Relaxed structures from a DFT study of SiH3(NMe2) adsorbed on bare Si(100), with buckled dimers (p(2×2))

They can include metastable forms and reference structures, such as a clean host or a free molecule. Learned potentials proposed many of the starting structures, and made any amorphous part.

A slab (C2H25NSi57), relaxed in r2SCAN+rVV10 with the first 32 atoms held:
85
Lattice="10.8715 0 0 0 10.8715 0 0 0 30" pbc="T T F"
H 0.814 0.797 5.007
H 6.227 0.815 5
H 1.92 1.904 5.007
H 7.338 1.927 5
H 3.515 3.532 5.007
H 8.969 3.509 5
H 4.622 4.638 5.007
H 10.08 4.62 5
H 6.25 6.233 5.007
H 0.791 6.251 5
H 7.356 7.339 5.007
H 1.903 7.362 5
H 3.533 8.945 5
H 8.951 8.968 5.007
H 4.644 10.056 5
H 10.057 10.074 5.007
Si 0 0 5.929
Si 5.436 0 5.929
Si 2.718 2.718 5.929
Si 8.154 2.718 5.929
Si 0 5.436 5.929
Si 5.436 5.436 5.929
Si 2.718 8.154 5.929
Si 8.154 8.154 5.929
Si 4.077 1.359 7.287
Si 9.513 1.359 7.287
Si 1.359 4.077 7.287
Si 6.795 4.077 7.287
Si 4.077 6.795 7.287
Si 9.513 6.795 7.287
Si 1.359 9.513 7.287
Si 6.795 9.513 7.287
Si 8.136 0.018 8.633
Si 5.476 2.678 8.635
Si 10.83 2.76 8.647
Si 2.712 5.442 8.646
Si 0.053 8.101 8.634
Si 5.394 8.195 8.647
Si 8.165 5.429 8.652
Si 2.725 10.861 8.652
Si 1.348 1.391 9.921
Si 4.103 4.052 9.907
Si 6.764 6.807 9.921
Si 9.533 9.493 9.863
Si 6.807 1.347 10.085
Si 9.5 4.1 10.104
Si 1.383 6.771 10.099
Si 4.054 9.525 10.104
Si 8.169 8.168 11.2
Si 10.857 10.858 11.2
Si 2.722 2.732 11.252
Si 5.422 5.433 11.251
Si 5.418 0.025 11.492
Si 8.129 2.735 11.492
Si 0.021 5.428 11.517
Si 2.726 8.133 11.517
Si 9.629 1.355 12.713
Si 9.511 6.949 12.725
Si 6.799 9.397 12.713
Si 1.205 9.515 12.725
Si 4.09 1.529 12.784
Si 1.43 3.958 12.779
Si 6.625 4.064 12.783
Si 4.196 6.723 12.779
Si 2.027 0.699 13.462
Si 7.455 6.127 13.462
Si 8.823 10.202 13.506
Si 3.32 4.834 13.94
Si 0.43 2.25 14.111
Si 5.904 7.724 14.11
Si 10.425 8.601 14.184
Si 5.022 3.132 14.284
H 0.442 5.874 14.828
H 2.265 7.697 14.808
Si 1.451 6.696 15.525
N 2.775 5.379 15.724
H 1.347 3.824 16.003
H 4.312 6.827 16
C 2.233 4.225 16.495
H 4.721 5.184 16.537
C 3.927 5.932 16.489
H 2.992 3.442 16.553
H 1.128 7.035 16.928
H 1.976 4.559 17.503
H 3.597 6.179 17.501

A slab (C2H25NSi57), relaxed in r2SCAN+rVV10 with the first 32 atoms held:
85
Lattice="10.8715 0 0 0 10.8715 0 0 0 30" pbc="T T F"
H 0.814 0.797 5.007
H 6.227 0.815 5
H 1.92 1.904 5.007
H 7.338 1.927 5
H 3.515 3.532 5.007
H 8.969 3.509 5
H 4.622 4.638 5.007
H 10.08 4.62 5
H 6.25 6.233 5.007
H 0.791 6.251 5
H 7.356 7.339 5.007
H 1.903 7.362 5
H 3.533 8.945 5
H 8.951 8.968 5.007
H 4.644 10.056 5
H 10.057 10.074 5.007
Si 0 0 5.929
Si 5.436 0 5.929
Si 2.718 2.718 5.929
Si 8.154 2.718 5.929
Si 0 5.436 5.929
Si 5.436 5.436 5.929
Si 2.718 8.154 5.929
Si 8.154 8.154 5.929
Si 4.077 1.359 7.287
Si 9.513 1.359 7.287
Si 1.359 4.077 7.287
Si 6.795 4.077 7.287
Si 4.077 6.795 7.287
Si 9.513 6.795 7.287
Si 1.359 9.513 7.287
Si 6.795 9.513 7.287
Si 8.145 0.005 8.65
Si 5.481 2.679 8.648
Si 10.827 2.76 8.641
Si 2.714 5.447 8.645
Si 8.164 5.418 8.641
Si 0.042 8.11 8.635
Si 5.393 8.2 8.64
Si 2.725 10.867 8.646
Si 1.332 1.381 9.91
Si 4.111 4.071 9.921
Si 6.788 6.822 9.893
Si 9.547 9.491 9.911
Si 6.811 1.336 10.098
Si 9.483 4.083 10.096
Si 1.372 6.773 10.08
Si 4.062 9.541 10.091
Si 10.859 0.018 11.243
Si 2.721 2.726 11.231
Si 5.448 5.477 11.248
Si 8.163 8.143 11.219
Si 8.16 2.69 11.515
Si 10.865 5.429 11.48
Si 2.686 8.182 11.467
Si 5.441 10.869 11.513
Si 1.317 3.917 12.747
Si 4.144 6.817 12.731
Si 9.541 6.936 12.748
Si 6.873 9.387 12.711
Si 9.627 1.289 12.779
Si 4.063 1.501 12.76
Si 6.655 4.064 12.755
Si 1.195 9.506 12.755
Si 2 0.684 13.482
Si 3.348 4.763 13.457
Si 7.536 6.066 13.496
Si 8.746 10.271 13.904
Si 5.889 7.673 14.096
Si 0.425 2.256 14.188
Si 4.927 3.222 14.17
Si 10.445 8.569 14.221
H 6.795 1.303 14.811
H 5.712 10.259 15.288
H 8.287 1.967 15.517
C 7.505 1.213 15.632
H 7.928 8.375 15.568
N 8.094 10.728 15.629
Si 6.75 9.304 15.808
H 9.973 0.41 16.459
H 6.968 1.384 16.568
C 9.124 10.634 16.694
H 9.472 9.605 16.774
H 6.468 9.158 17.265
H 8.681 0.076 17.641

A slab (C2H25NSi57), relaxed in r2SCAN+rVV10 with the first 32 atoms held:
85
Lattice="10.8715 0 0 0 10.8715 0 0 0 30" pbc="T T F"
H 0.814 0.797 5.007
H 6.227 0.815 5
H 1.92 1.904 5.007
H 7.338 1.927 5
H 3.515 3.532 5.007
H 8.969 3.509 5
H 4.622 4.638 5.007
H 10.08 4.62 5
H 6.25 6.233 5.007
H 0.791 6.251 5
H 7.356 7.339 5.007
H 1.903 7.362 5
H 3.533 8.945 5
H 8.951 8.968 5.007
H 4.644 10.056 5
H 10.057 10.074 5.007
Si 0 0 5.929
Si 5.436 0 5.929
Si 2.718 2.718 5.929
Si 8.154 2.718 5.929
Si 0 5.436 5.929
Si 5.436 5.436 5.929
Si 2.718 8.154 5.929
Si 8.154 8.154 5.929
Si 4.077 1.359 7.287
Si 9.513 1.359 7.287
Si 1.359 4.077 7.287
Si 6.795 4.077 7.287
Si 4.077 6.795 7.287
Si 9.513 6.795 7.287
Si 1.359 9.513 7.287
Si 6.795 9.513 7.287
Si 8.143 0.01 8.646
Si 5.474 2.676 8.645
Si 10.829 2.761 8.637
Si 2.71 5.445 8.648
Si 8.161 5.429 8.645
Si 0.043 8.115 8.643
Si 5.389 8.201 8.642
Si 2.736 10.854 8.642
Si 1.343 1.376 9.886
Si 4.089 4.05 9.918
Si 6.769 6.82 9.903
Si 9.536 9.497 9.912
Si 6.803 1.332 10.094
Si 9.494 4.096 10.09
Si 1.387 6.787 10.093
Si 4.062 9.531 10.108
Si 2.734 2.676 11.225
Si 5.436 5.436 11.234
Si 8.153 8.152 11.234
Si 0.037 10.854 11.216
Si 5.428 0.008 11.522
Si 8.143 2.72 11.484
Si 10.87 5.45 11.485
Si 2.715 8.159 11.52
Si 9.621 1.313 12.7
Si 1.404 3.975 12.705
Si 4.01 1.46 12.777
Si 6.653 4.073 12.758
Si 4.234 6.802 12.772
Si 9.52 6.941 12.76
Si 6.789 9.36 12.769
Si 1.239 9.564 12.762
Si 3.467 4.727 13.496
Si 7.471 6.123 13.491
Si 8.864 10.125 13.492
Si 2.23 0.447 14.003
Si 0.538 2.185 13.966
Si 5 3.128 14.174
Si 5.902 7.692 14.218
Si 10.458 8.591 14.189
H 2.646 8.788 15.22
N 2.528 10.846 15.632
H 9.358 3.788 15.724
Si 10.547 2.937 16.004
C 2.933 9.502 15.995
H 4.019 9.424 16.139
H 2.553 1.953 16.348
C 2.847 0.949 16.66
H 10.125 1.79 16.85
H 0.671 3.751 16.751
H 3.923 0.976 16.877
H 2.442 9.197 16.927
H 2.317 0.709 17.59

A slab (C2H25NSi57), relaxed in r2SCAN+rVV10 with the first 32 atoms held:
85
Lattice="10.8715 0 0 0 10.8715 0 0 0 30" pbc="T T F"
H 0.814 0.797 5.007
H 6.227 0.815 5
H 1.92 1.904 5.007
H 7.338 1.927 5
H 3.515 3.532 5.007
H 8.969 3.509 5
H 4.622 4.638 5.007
H 10.08 4.62 5
H 6.25 6.233 5.007
H 0.791 6.251 5
H 7.356 7.339 5.007
H 1.903 7.362 5
H 3.533 8.945 5
H 8.951 8.968 5.007
H 4.644 10.056 5
H 10.057 10.074 5.007
Si 0 0 5.929
Si 5.436 0 5.929
Si 2.718 2.718 5.929
Si 8.154 2.718 5.929
Si 0 5.436 5.929
Si 5.436 5.436 5.929
Si 2.718 8.154 5.929
Si 8.154 8.154 5.929
Si 4.077 1.359 7.287
Si 9.513 1.359 7.287
Si 1.359 4.077 7.287
Si 6.795 4.077 7.287
Si 4.077 6.795 7.287
Si 9.513 6.795 7.287
Si 1.359 9.513 7.287
Si 6.795 9.513 7.287
Si 8.144 0.012 8.647
Si 5.476 2.683 8.643
Si 10.827 2.763 8.643
Si 2.703 5.448 8.645
Si 8.174 5.417 8.64
Si 0.037 8.113 8.645
Si 5.394 8.197 8.638
Si 2.725 10.864 8.648
Si 1.333 1.383 9.909
Si 4.093 4.064 9.911
Si 6.784 6.811 9.885
Si 9.525 9.489 9.916
Si 6.818 1.352 10.091
Si 9.498 4.09 10.106
Si 1.366 6.769 10.095
Si 4.06 9.53 10.092
Si 2.721 2.715 11.24
Si 5.471 5.42 11.208
Si 8.175 8.112 11.223
Si 10.87 10.87 11.241
Si 5.44 0.009 11.483
Si 8.152 2.718 11.517
Si 10.87 5.434 11.52
Si 2.707 8.155 11.487
Si 6.675 4.128 12.744
Si 4.174 6.732 12.703
Si 6.839 9.398 12.706
Si 9.661 1.362 12.781
Si 4.087 1.496 12.761
Si 1.348 3.914 12.78
Si 9.468 6.905 12.764
Si 1.212 9.503 12.764
Si 2.032 0.683 13.498
Si 3.426 4.668 13.495
Si 8.893 10.156 13.485
Si 7.695 5.886 13.951
Si 5.975 7.567 13.977
Si 0.457 2.251 14.227
Si 5.038 3.147 14.183
Si 10.433 8.559 14.194
H 3.426 8.209 15.169
H 4.228 9.759 15.508
N 5.483 8.034 15.572
C 4.2 8.687 15.772
H 8.727 3.767 16.049
Si 8.2 5.155 16.12
H 7.461 8.043 16.294
H 6.695 9.64 16.27
C 6.514 8.567 16.447
H 9.229 6.027 16.744
H 3.906 8.611 16.823
H 6.981 5.173 16.969
H 6.221 8.442 17.494
